Relaxed surfaces of SiV2BeRuFe3 (Pmm2)

Miller indices refer to the conventional cell with roughly a = 3.9 Å, b = 3.9 Å, c = 5.6 Å. A slab's termination, or an adsorbate's site, needn't be the most stable one. Unless it was free, the lattice is the bulk crystal's, which may come from another functional.

A (010) slab (3 Be, 9 Fe, 3 Ru, 3 Si and 6 V atoms), relaxed in r2SCAN with the first 8 atoms held:
24
Lattice="3.9442 0 0 0 5.5984 0 0 0 24.4996" pbc="T T F"
Si 0 0.033 11.256
Fe 1.972 1.407 11.256
V 0 2.757 11.256
Fe 1.972 4.193 11.256
V 1.972 0.052 13.244
Fe 0 1.407 13.244
Be 1.972 2.764 13.244
Ru 0 4.176 13.244
Si 0 0.027 7.19
V 0 2.754 7.284
Fe 1.972 1.345 7.397
Fe 1.972 4.247 7.353
V 1.972 0.048 9.249
Fe 0 1.424 9.257
Be 1.972 2.755 9.258
Ru 0 4.159 9.255
Fe 1.972 1.391 15.223
V 0 2.751 15.244
Si 0 0.01 15.26
Fe 1.972 4.208 15.26
Fe 0 1.481 17.092
Be 1.972 2.745 17.119
V 1.972 0.093 17.168
Ru 0 4.126 17.218

A (100) slab (3 Be, 9 Fe, 3 Ru, 3 Si and 6 V atoms), relaxed in r2SCAN with the first 8 atoms held:
24
Lattice="3.9758 0 0 0 5.5984 0 0 0 24.4205" pbc="T T F"
Fe 0 1.406 11.224
Be 1.988 2.835 11.224
Fe 0 4.191 11.224
V 1.988 5.546 11.224
Ru 1.988 1.422 13.196
V 0 2.841 13.196
Fe 1.988 4.192 13.196
Si 0 5.565 13.196
Be 1.988 2.833 7.322
V 1.988 5.544 7.271
Fe 0 1.475 7.361
Fe 0 4.109 7.392
Ru 1.988 1.402 9.24
V 0 2.839 9.242
Fe 1.988 4.206 9.234
Si 0 5.559 9.229
Fe 0 1.417 15.2
Be 1.988 2.818 15.191
Fe 0 4.174 15.161
V 1.988 5.551 15.196
Fe 1.988 4.232 17.013
V 0 2.878 17.077
Ru 1.988 1.37 17.151
Si 0 5.521 17.208

A (112) slab (6 Be, 18 Fe, 6 Ru, 6 Si and 12 V atoms), relaxed in r2SCAN with the first 16 atoms held:
48
Lattice="5.6003 0 0 -0.0447 7.9185 0 0 0 24.525" pbc="T T F"
V 0.022 5.899 11.239
Ru 1.456 0.013 11.292
Fe 4.256 0.001 11.281
V 0.045 2.006 11.306
Be 2.845 2.002 11.302
Fe 1.434 3.951 11.271
Fe 4.234 3.951 11.272
Si 2.823 5.912 11.253
Si 0.045 3.932 13.232
V 2.845 3.918 13.219
Be 0.067 0.021 13.281
V 2.867 0.026 13.286
Fe 1.456 1.971 13.251
Fe 4.256 1.97 13.251
Fe 1.434 5.939 13.26
Ru 4.234 5.951 13.272
Si 2.852 1.923 7.171
V 0.047 1.975 7.311
Ru 1.49 3.983 7.308
Fe 4.15 3.994 7.43
V 5.553 5.922 7.379
Be 2.841 5.973 7.435
Fe 1.461 7.893 7.435
Fe 4.153 7.879 7.416
V 2.806 7.892 9.248
Fe 1.423 2 9.27
Ru 4.25 2.007 9.296
Be 0.047 3.988 9.289
V 2.816 3.977 9.305
Fe 1.393 5.915 9.28
Fe 4.23 5.916 9.301
Si 0.005 7.887 9.261
V 0.073 1.923 15.227
Si 2.882 1.952 15.245
Fe 1.452 7.908 15.231
Ru 1.471 3.969 15.254
Fe 4.243 3.953 15.253
V 0.049 5.985 15.274
Be 2.845 5.961 15.268
Fe 4.21 7.909 15.254
Fe 1.4 1.94 17.094
Fe 1.398 5.941 17.125
Fe 4.316 5.929 17.095
Ru 4.319 1.985 17.217
Be 0.044 4 17.159
V 2.881 4.048 17.218
V 2.801 7.824 17.169
Si 0.071 7.867 17.3

A (001) slab (3 Be, 9 Fe, 3 Ru, 3 Si and 6 V atoms), relaxed in r2SCAN with the first 8 atoms held:
24
Lattice="3.9442 0 0 0 3.9758 0 0 0 29.916" pbc="T T F"
Fe 1.972 0 12.878
Ru 0 1.988 12.895
V 0 0 14.314
Be 1.972 1.988 14.308
Fe 1.972 0 15.664
Fe 0 1.988 15.665
Si 0 0 17.038
V 1.972 1.988 17.019
Ru 0 1.988 7.358
Fe 1.972 0 7.514
V 0 0 8.634
Be 1.972 1.988 8.755
Fe 1.972 0 10.083
Fe 0 1.988 10.075
Si 0 0 11.42
V 1.972 1.988 11.401
Fe 1.972 0 18.493
Ru 0 1.988 18.51
V 0 0 19.905
Be 1.972 1.988 19.9
Fe 1.972 0 21.281
Fe 0 1.988 21.305
Si 0 0 22.629
V 1.972 1.988 22.613

A (111) slab (5 Be, 15 Fe, 5 Ru, 5 Si and 10 V atoms), relaxed in r2SCAN with the first 16 atoms held:
40
Lattice="5.6003 0 0 2.7778 6.2596 0 0 0 26.4364" pbc="T T F"
Si 2.823 3.725 11.006
V 5.623 3.707 10.997
Fe 1.434 1.869 11.643
Fe 4.234 1.87 11.643
V 0.045 0.036 12.291
Be 2.845 0.03 12.289
Ru 4.234 4.4 12.909
Fe 7.034 4.385 12.901
V 2.845 2.455 13.501
Si 5.645 2.472 13.51
Fe 1.456 0.618 14.148
Fe 4.256 0.617 14.147
Be 2.845 5.037 14.793
V 5.645 5.043 14.796
Ru 1.456 3.147 15.413
Fe 4.256 3.133 15.406
V 5.511 2.43 7.389
Be 2.84 2.482 7.498
Ru 1.461 0.698 7.895
Fe 4.187 0.765 7.993
V 2.829 5.036 8.449
Si 5.626 5.001 8.415
Fe 4.228 3.15 9.14
Fe 6.999 3.155 9.11
V 2.809 1.283 9.8
Be 5.647 1.288 9.784
Fe 4.2 5.611 10.363
Ru 7.03 5.638 10.377
V 5.664 1.189 16.049
Si 2.886 1.246 16.069
Fe 4.264 5.634 16.623
Fe 7.034 5.639 16.644
Be 5.644 3.8 17.213
V 2.851 3.765 17.33
Fe 1.4 1.841 17.857
Ru 4.351 1.902 17.98
V 5.617 6.129 18.49
Si 2.878 6.211 18.572
Fe 4.305 4.431 18.943
Fe 7.046 4.401 18.913

A (101) slab (4 Be, 12 Fe, 4 Ru, 4 Si and 8 V atoms), relaxed in r2SCAN with the first 12 atoms held:
32
Lattice="3.9758 0 0 0 6.8482 0 0 0 26.6795" pbc="T T F"
Si 0 2.278 11.295
Be 1.988 5.758 11.335
Fe 0 0.019 12.116
Ru 1.988 3.468 12.133
V 1.988 1.126 12.896
V 0 4.628 12.951
Fe 0 2.318 13.736
Fe 1.988 5.732 13.729
Si 0 0.006 14.519
Be 1.988 3.487 14.559
Fe 0 4.595 15.34
Ru 1.988 1.196 15.358
Fe 1.988 3.32 7.509
Fe 0 0.171 7.57
Si 0 4.51 8.108
Be 1.988 1.206 8.308
Ru 1.988 5.771 8.827
Fe 0 2.242 8.94
V 1.988 3.408 9.601
V 0 0.028 9.724
Fe 0 4.593 10.524
Fe 1.988 1.142 10.567
V 0 2.389 16.101
V 1.988 5.695 16.132
Fe 0 0.047 17.004
Fe 1.988 3.458 16.972
Be 1.988 1.192 17.785
Si 0 4.584 17.882
Fe 0 2.302 18.408
Ru 1.988 5.778 18.596
V 0 0.315 19.248
V 1.988 3.297 19.178
